Relaxed structures: Y7Au2Te2

In Y7Au2Te2, one Au atom in 6 was replaced by Al or Ag. All runs used one cell of 33 atoms, in which the atoms and the lattice relaxed.

Y7Au2Te2 (Imm2), relaxed in HSE06:
{"group": "Imm2", "cell": {"a": 4.061, "b": 15.592, "c": 9.8}, "sites": [["Au", "4d", 0, 0.2374, 0.9216], ["Te", "2a", 0, 0, 0.659], ["Te", "2b", 0, 0.5, 0.7607], ["Y", "2a", 0, 0, 0.0043], ["Y", "4d", 0, 0.1262, 0.4114], ["Y", "4d", 0, 0.3162, 0.619], ["Y", "4d", 0, 0.3613, 0.2625]]}

Al substituting for Au in Y7Au2Te2 (Imm2), 1 in 6, relaxed in r2SCAN:
33
Lattice="0 0.0185 -9.746 6.1735 7.7484 4.8581 6.1735 -7.7484 -4.8581" pbc="T T T"
Te 6.153 -7.681 -11.286
Y 6.396 -2.856 -10.953
Y 4.116 -0.163 -9.782
Al 4.116 -3.554 -9.111
Y 6.228 -5.738 -8.853
Au 8.329 -3.699 -8.946
Y 1.945 -2.182 -7.404
Y 6.286 -2.182 -7.404
Y 10.289 -2.105 -7.393
Y 2.103 2.117 -7.43
Y 6.128 2.117 -7.43
Y 10.289 2.276 -7.362
Te 4.116 -0.104 -6.459
Te 8.252 0.067 -6.428
Y 4.116 4.933 -6.065
Y 8.009 4.892 -6.095
Y 4.116 -4.85 -6.007
Y 8.317 -4.897 -6.002
Y 6.144 -7.704 -4.907
Au 6.22 -4.078 -4.124
Au 6.076 4.05 -4.088
Y 4.116 -1.992 -3.96
Y 8.241 -1.916 -4.021
Y 4.116 1.895 -4.038
Y 8.177 2.01 -3.995
Te 10.289 0.075 -2.575
Te 2.066 -0.012 -2.522
Te 6.165 -0.012 -2.522
Y 6.088 2.852 -1.144
Y 8.26 0.044 -0.049
Au 8.185 3.671 0.734
Au 4.116 3.71 0.805
Y 6.163 5.833 0.837

Al substituting for Au in Y7Au2Te2 (Imm2), 1 in 6, relaxed in PBEsol:
33
Lattice="0 0.0116 -9.5803 6.0843 7.6715 4.7808 6.0843 -7.6715 -4.7808" pbc="T T T"
Te 6.064 -7.606 -11.117
Y 6.299 -2.835 -10.782
Y 4.056 -0.15 -9.592
Al 4.056 -3.526 -8.951
Au 8.213 -3.649 -8.803
Y 6.138 -5.702 -8.712
Y 1.922 -2.165 -7.254
Y 6.19 -2.165 -7.254
Y 2.077 2.1 -7.275
Y 6.035 2.1 -7.275
Y 10.14 -2.088 -7.233
Y 10.14 2.252 -7.218
Te 4.056 -0.108 -6.366
Te 8.132 0.066 -6.336
Y 7.898 4.836 -6.001
Y 4.056 4.888 -5.975
Y 8.2 -4.858 -5.927
Y 4.056 -4.806 -5.937
Y 6.058 -7.625 -4.799
Au 6.132 -4.058 -4.071
Y 8.119 -1.882 -3.964
Y 4.056 1.849 -3.977
Au 5.983 4.023 -4.022
Y 4.056 -1.964 -3.901
Y 8.059 1.97 -3.932
Te 2.036 -0.017 -2.468
Te 6.076 -0.017 -2.468
Te 10.14 0.066 -2.524
Y 5.997 2.813 -1.146
Y 8.139 0.046 -0.019
Au 8.065 3.614 0.71
Au 4.056 3.664 0.782
Y 6.077 5.789 0.816

Al substituting for Au in Y7Au2Te2 (Imm2), 1 in 6, relaxed in HSE06:
33
Lattice="0 0.0209 -9.7615 6.1705 7.7289 4.8638 6.1705 -7.7289 -4.8638" pbc="T T T"
Te 6.15 -7.659 -11.287
Y 6.39 -2.842 -10.967
Y 4.114 -0.161 -9.809
Al 4.114 -3.534 -9.116
Au 8.334 -3.683 -8.959
Y 6.224 -5.719 -8.863
Y 1.944 -2.167 -7.421
Y 6.284 -2.167 -7.421
Y 10.284 -2.078 -7.407
Y 2.106 2.097 -7.441
Y 6.122 2.098 -7.441
Y 10.284 2.257 -7.383
Te 4.114 -0.113 -6.46
Te 8.247 0.07 -6.423
Y 4.114 4.93 -6.08
Y 8.007 4.887 -6.103
Y 8.32 -4.886 -6.012
Y 4.114 -4.842 -6.002
Y 6.141 -7.685 -4.925
Au 6.226 -4.078 -4.124
Au 6.064 4.046 -4.096
Y 4.114 -1.987 -3.953
Y 8.236 -1.902 -4.024
Y 4.114 1.881 -4.047
Y 8.174 2.009 -3.999
Te 10.284 0.083 -2.593
Te 2.063 -0.011 -2.537
Te 6.164 -0.011 -2.537
Y 6.078 2.843 -1.148
Y 8.257 0.044 -0.061
Au 8.172 3.651 0.74
Au 4.114 3.694 0.806
Y 6.162 5.827 0.84

Ag substituting for Au in Y7Au2Te2 (Imm2), 1 in 6, relaxed in r2SCAN:
33
Lattice="0 0.0004 -9.7805 6.1037 7.814 4.8899 6.1037 -7.814 -4.8899" pbc="T T T"
Y 6.161 -2.879 -10.97
Ag 4.069 -3.689 -9.073
Au 8.129 -3.725 -8.999
Y 6.129 -5.853 -8.913
Y 10.173 -2.177 -7.456
Y 2.042 2.17 -7.45
Y 6.096 2.17 -7.45
Y 2.007 -2.176 -7.432
Y 6.131 -2.176 -7.432
Y 10.173 2.195 -7.448
Te 4.069 -0.013 -6.461
Te 8.146 0.008 -6.46
Te 12.199 0.008 -6.46
Y 8.148 -4.937 -6.052
Y 8.081 4.935 -6.08
Y 4.069 -4.932 -6.041
Y 4.069 4.938 -6.047
Y 6.1 -7.809 -4.927
Au 6.117 -4.094 -4.122
Au 6.113 4.089 -4.11
Y 4.069 -1.985 -4.027
Y 8.148 -1.967 -4.029
Y 4.069 1.977 -4.033
Y 8.112 1.961 -4.023
Te 2.038 -0.003 -2.541
Te 6.1 -0.003 -2.541
Te 10.173 0.016 -2.548
Y 6.094 2.877 -1.162
Y 4.069 -0.02 -0.033
Y 8.142 0.005 -0.037
Au 4.069 3.717 0.772
Au 8.125 3.72 0.768
Y 6.093 5.847 0.861

Ag substituting for Au in Y7Au2Te2 (Imm2), 1 in 6, relaxed in PBEsol:
33
Lattice="0 -0.001 -9.6153 6.0062 7.7413 4.8085 6.0062 -7.7413 -4.8085" pbc="T T T"
Y 6.053 -2.846 -10.801
Y 4.004 -0.019 -9.615
Au 8.001 -3.679 -8.861
Ag 4.004 -3.648 -8.913
Y 6.031 -5.815 -8.774
Y 1.976 -2.165 -7.278
Y 6.033 -2.165 -7.278
Y 10.01 -2.164 -7.3
Y 2.008 2.158 -7.293
Y 6 2.158 -7.293
Y 10.01 2.181 -7.298
Te 4.004 -0.014 -6.37
Te 8.017 0.008 -6.367
Te 12.003 0.008 -6.367
Y 4.004 -4.896 -5.967
Y 8.018 -4.9 -5.973
Y 4.004 4.899 -5.968
Y 7.961 4.896 -5.993
Y 6.004 -7.737 -4.813
Au 6.019 -4.067 -4.067
Au 6.013 4.062 -4.052
Y 4.004 -1.949 -3.97
Y 8.016 -1.931 -3.972
Y 4.004 1.936 -3.978
Y 7.983 1.926 -3.966
Te 2.008 -0.004 -2.486
Te 6 -0.004 -2.486
Te 10.01 0.012 -2.494
Y 5.997 2.841 -1.165
Y 8.01 0.005 -0.005
Au 4.004 3.671 0.75
Au 7.996 3.674 0.741
Y 5.998 5.81 0.836

Ag substituting for Au in Y7Au2Te2 (Imm2), 1 in 6, relaxed in HSE06:
33
Lattice="0 -0.0013 -9.8045 6.1001 7.8007 4.9033 6.1001 -7.8007 -4.9033" pbc="T T T"
Y 6.165 -2.872 -10.997
Ag 4.067 -3.672 -9.096
Au 8.12 -3.712 -9.017
Y 6.13 -5.85 -8.933
Y 2.002 -2.157 -7.453
Y 6.132 -2.157 -7.453
Y 10.167 -2.16 -7.482
Y 2.042 2.15 -7.473
Y 6.091 2.15 -7.473
Y 10.167 2.179 -7.475
Te 4.067 -0.016 -6.463
Te 8.144 0.008 -6.462
Te 12.19 0.008 -6.462
Y 4.067 -4.929 -6.054
Y 8.147 -4.935 -6.067
Y 4.067 4.934 -6.055
Y 8.069 4.929 -6.093
Au 6.117 -4.096 -4.133
Au 6.113 4.089 -4.114
Y 4.067 -1.982 -4.032
Y 8.144 -1.961 -4.036
Y 4.067 1.969 -4.039
Y 8.103 1.951 -4.029
Te 2.038 -0.005 -2.554
Te 6.096 -0.005 -2.554
Te 10.167 0.017 -2.564
Y 6.087 2.866 -1.164
Y 4.067 -0.02 -0.041
Y 8.14 0.005 -0.047
Y 12.194 0.005 -0.047
Au 4.067 3.701 0.775
Au 8.117 3.705 0.771
Y 6.09 5.84 0.867
